Relaxed structures: Pm-3m RbMnF3(111) on 4H SiC(10-10)

2 cells of RbMnF3(111) on 2 of SiC(10-10), with [1-10] along [1-210]; the film is strained by +3.5% and −2.2% in the plane and −0.2% along its normal. The learned potential PET-MAD placed the film on the substrate, for up to three pairs of terminations. DFT then relaxed up to 6 Å on each side of the interface, with the rest of the substrate held and the rest of the film rigid, and the same atoms of each slab alone.

The interface (56 C, 48 F, 16 Mn, 16 Rb and 56 Si atoms), relaxed in r2SCAN+rVV10:
192
Lattice="6.1479 0 0 0 10.0628 0 0 0 50.4" pbc="T T F"
C 1.536 0.694 6.704
C 4.61 0.694 6.704
Si 1.536 2.399 6.765
Si 4.61 2.399 6.765
C 3.072 3.258 7.322
C 6.146 3.258 7.322
Si 3.072 9.985 7.313
Si 6.146 9.985 7.313
C 3.071 8.194 7.55
C 6.146 8.194 7.55
Si 3.072 5.066 7.619
Si 6.146 5.066 7.619
Si 1.535 7.62 8.284
Si 4.609 7.62 8.284
C 1.536 5.689 8.356
C 4.61 5.689 8.356
C 3.073 0.627 9.23
C 6.147 0.627 9.23
Si 0 2.467 9.265
Si 3.074 2.467 9.265
Si 1.536 0.002 10.101
Si 4.61 0.002 10.101
C 1.536 3.169 10.089
C 4.61 3.169 10.089
C 1.536 8.179 10.138
C 4.61 8.179 10.138
Si 1.537 5.047 10.161
Si 4.611 5.047 10.161
C 3.073 5.664 11.006
C 6.147 5.664 11.006
Si 0 7.579 10.999
Si 3.074 7.579 10.999
C 1.537 0.625 11.895
C 4.611 0.625 11.895
Si 1.537 2.516 11.895
Si 4.611 2.516 11.895
Si 0 0.001 12.782
Si 3.074 0.001 12.782
C 0 3.147 12.782
C 3.074 3.147 12.782
Si 0 5.033 12.782
Si 3.074 5.033 12.782
C 0 8.178 12.782
C 3.074 8.178 12.782
C 1.537 5.656 13.67
C 4.611 5.656 13.67
Si 1.537 7.548 13.67
Si 4.611 7.548 13.67
C 0 0.625 14.557
C 3.074 0.625 14.557
Si 0 2.516 14.557
Si 3.074 2.516 14.557
Si 1.537 0.001 15.444
Si 4.611 0.001 15.444
C 1.537 3.147 15.444
C 4.611 3.147 15.444
Si 1.537 5.033 15.444
Si 4.611 5.033 15.444
C 1.537 8.178 15.444
C 4.611 8.178 15.444
C 0 5.656 16.332
C 3.074 5.656 16.332
Si 0 7.548 16.332
Si 3.074 7.548 16.332
C 1.537 0.625 17.219
C 4.611 0.625 17.219
Si 1.537 2.516 17.219
Si 4.611 2.516 17.219
Si 0 0.001 18.107
Si 3.074 0.001 18.107
C 0 3.147 18.107
C 3.074 3.147 18.107
Si 0 5.033 18.107
Si 3.074 5.033 18.107
C 0 8.178 18.107
C 3.074 8.178 18.107
C 1.537 5.656 18.994
C 4.611 5.656 18.994
Si 1.537 7.548 18.994
Si 4.611 7.548 18.994
C 0.001 0.628 19.883
C 3.075 0.63 19.881
Si 0 2.523 19.891
Si 3.075 2.522 19.887
Si 1.544 0.019 20.772
Si 4.606 0.017 20.77
C 1.54 3.148 20.772
C 4.607 3.151 20.772
Si 1.548 5.033 20.781
Si 4.603 5.034 20.785
C 1.543 8.192 20.771
C 4.609 8.189 20.762
C 0.003 5.669 21.633
Si 0.002 7.541 21.608
Si 3.077 7.535 21.632
C 3.072 5.646 21.704
C 4.614 0.647 22.545
C 1.538 0.634 22.556
Si 1.556 2.517 22.588
Si 4.595 2.53 22.59
C 0.006 3.234 23.261
Si 6.143 0.025 23.355
C 3.071 3.165 23.409
Si 0.03 5.066 23.446
C 0.009 8.226 23.413
C 3.076 8.232 23.427
Si 3.085 0.088 23.52
Si 3.05 5.023 23.591
Si 4.609 7.433 23.997
Si 1.553 7.519 24.208
C 4.651 5.706 24.301
C 1.5 5.721 24.353
F 6.12 0.518 24.908
F 1.538 8.288 25.643
Mn 3.063 0.928 25.962
Mn 0.035 5.828 26.104
F 4.511 1.752 27.147
F 1.585 1.688 27.15
F 6.037 4.198 27.206
Rb 3.071 4.256 27.15
F 3.229 9.405 27.227
F 4.707 6.797 27.261
Rb 6.058 9.312 27.424
F 1.446 6.53 27.486
Mn 6.13 2.52 28.327
Mn 3.055 7.592 28.334
Rb 3.057 0.883 29.632
F 6.147 0.901 29.625
F 1.53 3.385 29.553
F 4.605 3.353 29.593
F 3.136 5.919 29.615
F 4.571 8.431 29.643
F 1.548 8.451 29.597
Rb 6.116 5.868 29.681
Mn 3.07 4.215 30.783
Mn 6.143 9.245 30.821
F 1.54 0.013 32.022
F 4.614 0.013 32.022
Rb 0.003 2.529 32.022
F 3.077 2.529 32.022
F 1.54 5.045 32.022
F 4.614 5.045 32.022
F 0.003 7.56 32.022
Rb 3.077 7.56 32.022
Mn 3.077 0.852 33.232
Mn 0.003 5.883 33.232
F 1.54 1.69 34.442
F 4.614 1.69 34.442
F 0.003 4.206 34.442
Rb 3.077 4.206 34.442
F 1.54 6.722 34.442
F 4.614 6.722 34.442
Rb 0.003 9.238 34.442
F 3.077 9.238 34.442
Mn 0.003 2.529 35.652
Mn 3.077 7.56 35.652
F 0.003 0.852 36.863
Rb 3.077 0.852 36.863
F 1.54 3.368 36.863
F 4.614 3.368 36.863
Rb 0.003 5.883 36.863
F 3.077 5.883 36.863
F 1.54 8.399 36.863
F 4.614 8.399 36.863
Mn 3.077 4.206 38.073
Mn 0.003 9.238 38.073
Rb 0.002 2.517 39.15
Rb 3.075 7.548 39.15
F 1.527 0.009 39.176
F 4.626 0.009 39.176
F 3.076 2.531 39.24
F 1.552 5.04 39.175
F 4.601 5.041 39.176
F 0.001 7.562 39.24
Mn 3.076 0.859 40.315
Mn 0.002 5.891 40.314
F 6.147 4.27 41.422
F 3.071 9.302 41.423
F 1.485 1.601 41.526
F 4.668 1.6 41.524
F 1.592 6.633 41.522
F 4.557 6.632 41.527
Rb 3.074 4.144 41.633
Rb 0.005 9.175 41.635
Mn 0 2.645 42.569
Mn 3.077 7.676 42.57
F 1.416 3.179 43.735
F 4.728 3.181 43.731
F 1.658 8.205 43.733
F 4.494 8.215 43.734
Rb 3.071 0.882 43.899
Rb 6.145 5.911 43.899

The strained slab of Pm-3m RbMnF3(111) alone (48 F, 16 Mn and 16 Rb atoms), relaxed in r2SCAN+rVV10:
80
Lattice="6.1479 0 0 0 10.0628 0 0 0 32" pbc="T T F"
F 3.788 2.28 6.475
F 0.716 7.311 6.475
Mn 3.788 0.817 7.604
Mn 0.714 5.849 7.604
F 0.712 4.107 8.513
F 3.787 9.139 8.513
Rb 3.788 4.065 8.595
Rb 0.714 9.096 8.595
F 2.256 1.47 8.811
F 5.32 1.469 8.812
F 2.246 6.5 8.812
F 5.33 6.502 8.811
Mn 0.714 2.443 9.841
Mn 3.788 7.475 9.841
F 2.245 3.318 11.035
F 5.331 3.317 11.035
F 2.257 8.348 11.035
F 5.319 8.349 11.035
F 0.715 0.814 11.138
Rb 3.788 0.758 11.149
Rb 0.714 5.789 11.149
F 3.789 5.845 11.138
Mn 3.789 4.128 12.266
Mn 0.715 9.159 12.266
Rb 0.715 2.443 13.484
F 3.789 2.443 13.484
F 2.252 4.959 13.484
F 5.326 4.959 13.484
F 0.715 7.475 13.484
Rb 3.789 7.475 13.484
F 2.252 9.99 13.484
F 5.326 9.99 13.484
Mn 3.789 0.766 14.694
Mn 0.715 5.798 14.694
F 2.252 1.605 15.904
F 5.326 1.605 15.904
F 0.715 4.12 15.904
Rb 3.789 4.12 15.904
F 2.252 6.636 15.904
F 5.326 6.636 15.904
Rb 0.715 9.152 15.904
F 3.789 9.152 15.904
Mn 0.715 2.443 17.114
Mn 3.789 7.475 17.114
F 0.715 0.766 18.325
Rb 3.789 0.766 18.325
F 2.252 3.282 18.325
F 5.326 3.282 18.325
Rb 0.715 5.798 18.325
F 3.789 5.798 18.325
F 2.252 8.313 18.325
F 5.326 8.313 18.325
Mn 3.789 4.12 19.535
Mn 0.715 9.152 19.535
Rb 0.714 2.431 20.612
F 2.265 4.954 20.637
F 5.314 4.955 20.639
Rb 3.788 7.463 20.612
F 2.239 9.986 20.638
F 5.338 9.986 20.638
F 3.788 2.445 20.702
F 0.713 7.477 20.702
Mn 3.788 0.773 21.777
Mn 0.715 5.805 21.776
F 0.711 4.185 22.884
F 3.784 9.216 22.885
F 2.197 1.516 22.988
F 5.38 1.514 22.986
F 2.304 6.547 22.984
F 5.269 6.546 22.989
Rb 3.787 4.059 23.096
Rb 0.717 9.089 23.097
Mn 0.712 2.559 24.031
Mn 3.79 7.591 24.032
F 2.128 3.093 25.197
F 5.44 3.095 25.193
F 2.371 8.119 25.195
F 5.206 8.129 25.196
Rb 3.783 0.796 25.361
Rb 0.709 5.825 25.361

The interface (56 C, 48 F, 16 Mn, 16 Rb and 56 Si atoms), relaxed in r2SCAN+rVV10:
192
Lattice="6.1479 0 0 0 10.0628 0 0 0 51.84" pbc="T T F"
C 1.536 0.694 6.705
C 4.61 0.694 6.705
Si 1.536 2.399 6.766
Si 4.61 2.399 6.766
C 3.072 3.258 7.324
C 6.146 3.258 7.324
Si 3.072 9.985 7.314
Si 6.146 9.985 7.314
Si 3.072 5.066 7.62
Si 6.146 5.066 7.62
C 3.071 8.194 7.551
C 6.146 8.194 7.551
Si 1.535 7.62 8.286
Si 4.609 7.62 8.286
C 1.536 5.689 8.358
C 4.61 5.689 8.358
C 3.073 0.627 9.232
C 6.147 0.627 9.232
Si 0 2.467 9.267
Si 3.074 2.467 9.267
Si 1.536 0.002 10.102
Si 4.61 0.002 10.102
C 1.536 3.169 10.09
C 4.61 3.169 10.09
C 1.536 8.179 10.139
C 4.61 8.179 10.139
Si 1.537 5.047 10.162
Si 4.611 5.047 10.162
C 3.073 5.664 11.007
C 6.147 5.664 11.007
Si 0 7.579 11.001
Si 3.074 7.579 11.001
C 1.537 0.625 11.896
C 4.611 0.625 11.896
Si 1.537 2.516 11.896
Si 4.611 2.516 11.896
Si 0 0.001 12.784
Si 3.074 0.001 12.784
C 0 3.147 12.784
C 3.074 3.147 12.784
Si 0 5.033 12.784
Si 3.074 5.033 12.784
C 0 8.178 12.784
C 3.074 8.178 12.784
C 1.537 5.656 13.671
C 4.611 5.656 13.671
Si 1.537 7.548 13.671
Si 4.611 7.548 13.671
C 0 0.625 14.558
C 3.074 0.625 14.558
Si 0 2.516 14.558
Si 3.074 2.516 14.558
Si 1.537 0.001 15.446
Si 4.611 0.001 15.446
C 1.537 3.147 15.446
C 4.611 3.147 15.446
Si 1.537 5.033 15.446
Si 4.611 5.033 15.446
C 1.537 8.178 15.446
C 4.611 8.178 15.446
C 0 5.656 16.333
C 3.074 5.656 16.333
Si 0 7.548 16.333
Si 3.074 7.548 16.333
C 1.537 0.625 17.221
C 4.611 0.625 17.221
Si 1.537 2.516 17.221
Si 4.611 2.516 17.221
Si 0 0.001 18.108
Si 3.074 0.001 18.108
C 0 3.147 18.108
C 3.074 3.147 18.108
Si 0 5.033 18.108
Si 3.074 5.033 18.108
C 0 8.178 18.108
C 3.074 8.178 18.108
C 1.537 5.656 18.995
C 4.611 5.656 18.995
Si 1.537 7.548 18.995
Si 4.611 7.548 18.995
C 3.075 0.632 19.87
C 6.146 0.622 19.884
Si 0.001 2.524 19.888
Si 3.072 2.53 19.885
Si 1.546 0.005 20.744
Si 4.601 0 20.745
C 4.609 3.144 20.762
C 1.538 3.15 20.763
Si 1.532 5.041 20.784
Si 4.615 5.035 20.782
C 1.531 8.189 20.794
C 4.617 8.183 20.796
C 3.075 5.668 21.641
C 6.145 5.645 21.673
Si 0.002 7.519 21.683
Si 3.072 7.544 21.669
C 4.599 0.649 22.52
C 1.549 0.65 22.52
Si 1.528 2.538 22.577
Si 4.618 2.537 22.577
Si 0 0.038 23.294
C 3.073 3.21 23.294
C 6.147 3.182 23.339
Si 3.074 0.028 23.384
Si 3.074 5.079 23.471
C 3.074 8.219 23.508
Si 0 5.041 23.556
C 0 8.244 23.556
C 1.543 5.696 24.287
C 4.605 5.696 24.287
Si 1.548 7.452 24.26
Si 4.6 7.452 24.26
F 1.645 8.075 25.954
F 4.502 8.074 25.955
Rb 0 0.172 26.486
Rb 3.072 4.349 26.479
F 1.501 2.274 26.863
F 4.638 2.269 26.865
Mn 3.072 8.266 27.492
Mn 6.143 3.168 27.727
F 3.071 6.589 28.624
Rb 6.146 6.601 28.653
F 1.575 9.08 28.681
F 4.568 9.08 28.681
Rb 3.068 1.551 28.895
F 1.443 4.197 28.901
F 4.697 4.197 28.902
F 6.146 1.59 29.095
Mn 3.07 4.942 29.997
Mn 6.143 9.893 30.024
F 6.143 8.197 31.135
F 3.069 3.235 31.228
F 1.56 5.787 31.221
F 4.577 5.786 31.222
Rb 3.068 8.242 31.216
F 1.541 0.617 31.265
F 4.596 0.618 31.264
Rb 6.143 3.244 31.276
Mn 3.069 1.531 32.425
Mn 6.143 6.563 32.425
F 1.532 2.37 33.636
F 4.606 2.37 33.636
Rb 3.069 4.885 33.636
F 6.143 4.885 33.636
F 1.532 7.401 33.636
F 4.606 7.401 33.636
F 3.069 9.917 33.636
Rb 6.143 9.917 33.636
Mn 6.143 3.208 34.846
Mn 3.069 8.24 34.846
Rb 3.069 1.531 36.056
F 6.143 1.531 36.056
F 1.532 4.047 36.056
F 4.606 4.047 36.056
F 3.069 6.563 36.056
Rb 6.143 6.563 36.056
F 1.532 9.078 36.056
F 4.606 9.078 36.056
Mn 3.069 4.885 37.267
Mn 6.143 9.917 37.267
F 1.532 0.693 38.477
F 4.606 0.693 38.477
F 3.069 3.208 38.477
Rb 6.143 3.208 38.477
F 1.532 5.724 38.477
F 4.606 5.724 38.477
Rb 3.069 8.24 38.477
F 6.143 8.24 38.477
Mn 3.069 1.531 39.687
Mn 6.143 6.563 39.687
Rb 3.069 4.907 40.705
Rb 6.142 9.939 40.705
F 1.527 2.352 40.847
F 4.609 2.352 40.848
F 6.142 4.9 40.763
F 1.535 7.384 40.848
F 4.601 7.383 40.847
F 3.069 9.932 40.763
Mn 6.141 3.223 41.956
Mn 3.067 8.254 41.956
F 1.477 4.141 42.983
F 4.659 4.145 42.981
F 1.585 9.177 42.981
F 4.552 9.172 42.983
F 6.138 1.516 43.235
F 3.064 6.547 43.235
Rb 3.067 1.605 43.314
Rb 6.141 6.636 43.313
Mn 3.068 4.809 43.991
Mn 6.142 9.84 43.991
F 3.07 3.618 45.338
F 6.147 8.649 45.338

The strained slab of Pm-3m RbMnF3(111) alone (48 F, 16 Mn and 16 Rb atoms), relaxed in r2SCAN+rVV10:
80
Lattice="6.1479 0 0 0 10.0628 0 0 0 32" pbc="T T F"
Rb 3.061 4.865 6.415
Rb 6.135 9.897 6.415
F 1.468 2.499 6.57
F 4.655 2.498 6.571
F 1.581 7.529 6.571
F 4.542 7.531 6.57
Mn 6.136 3.178 7.686
Mn 3.062 8.21 7.686
Rb 3.062 1.648 8.757
F 1.474 4.203 8.802
F 4.652 4.202 8.8
Rb 6.136 6.68 8.757
F 1.578 9.234 8.8
F 4.548 9.234 8.802
F 6.137 1.59 8.961
F 3.063 6.622 8.961
Mn 3.063 4.915 10.069
Mn 6.137 9.947 10.069
F 3.064 3.214 11.206
F 6.138 8.245 11.206
F 1.523 0.701 11.29
F 4.605 0.701 11.29
Rb 6.138 3.243 11.28
F 1.531 5.733 11.29
F 4.597 5.732 11.29
Rb 3.064 8.275 11.28
Mn 3.065 1.539 12.456
Mn 6.139 6.571 12.456
F 1.528 2.378 13.666
F 4.602 2.378 13.666
Rb 3.065 4.893 13.666
F 6.139 4.893 13.666
F 1.528 7.409 13.666
F 4.602 7.409 13.666
F 3.065 9.925 13.666
Rb 6.139 9.925 13.666
Mn 6.139 3.216 14.876
Mn 3.065 8.248 14.876
Rb 3.065 1.539 16.086
F 6.139 1.539 16.086
F 1.528 4.055 16.086
F 4.602 4.055 16.086
F 3.065 6.571 16.086
Rb 6.139 6.571 16.086
F 1.528 9.086 16.086
F 4.602 9.086 16.086
Mn 3.065 4.893 17.297
Mn 6.139 9.925 17.297
F 1.528 0.701 18.507
F 4.602 0.701 18.507
F 3.065 3.216 18.507
Rb 6.139 3.216 18.507
F 1.528 5.732 18.507
F 4.602 5.732 18.507
Rb 3.065 8.248 18.507
F 6.139 8.248 18.507
Mn 3.065 1.539 19.717
Mn 6.139 6.571 19.717
Rb 3.066 4.915 20.735
Rb 6.139 9.947 20.735
F 6.139 4.908 20.793
F 3.065 9.94 20.793
F 1.523 2.36 20.878
F 4.605 2.36 20.878
F 1.532 7.391 20.878
F 4.597 7.391 20.878
Mn 6.137 3.231 21.986
Mn 3.064 8.262 21.986
F 1.474 4.149 23.013
F 4.655 4.153 23.011
F 1.581 9.185 23.011
F 4.548 9.18 23.013
F 6.134 1.524 23.265
Rb 3.064 1.613 23.344
F 3.061 6.555 23.265
Rb 6.137 6.644 23.343
Mn 3.064 4.816 24.021
Mn 6.138 9.848 24.021
F 3.066 3.626 25.368
F 6.143 8.657 25.368
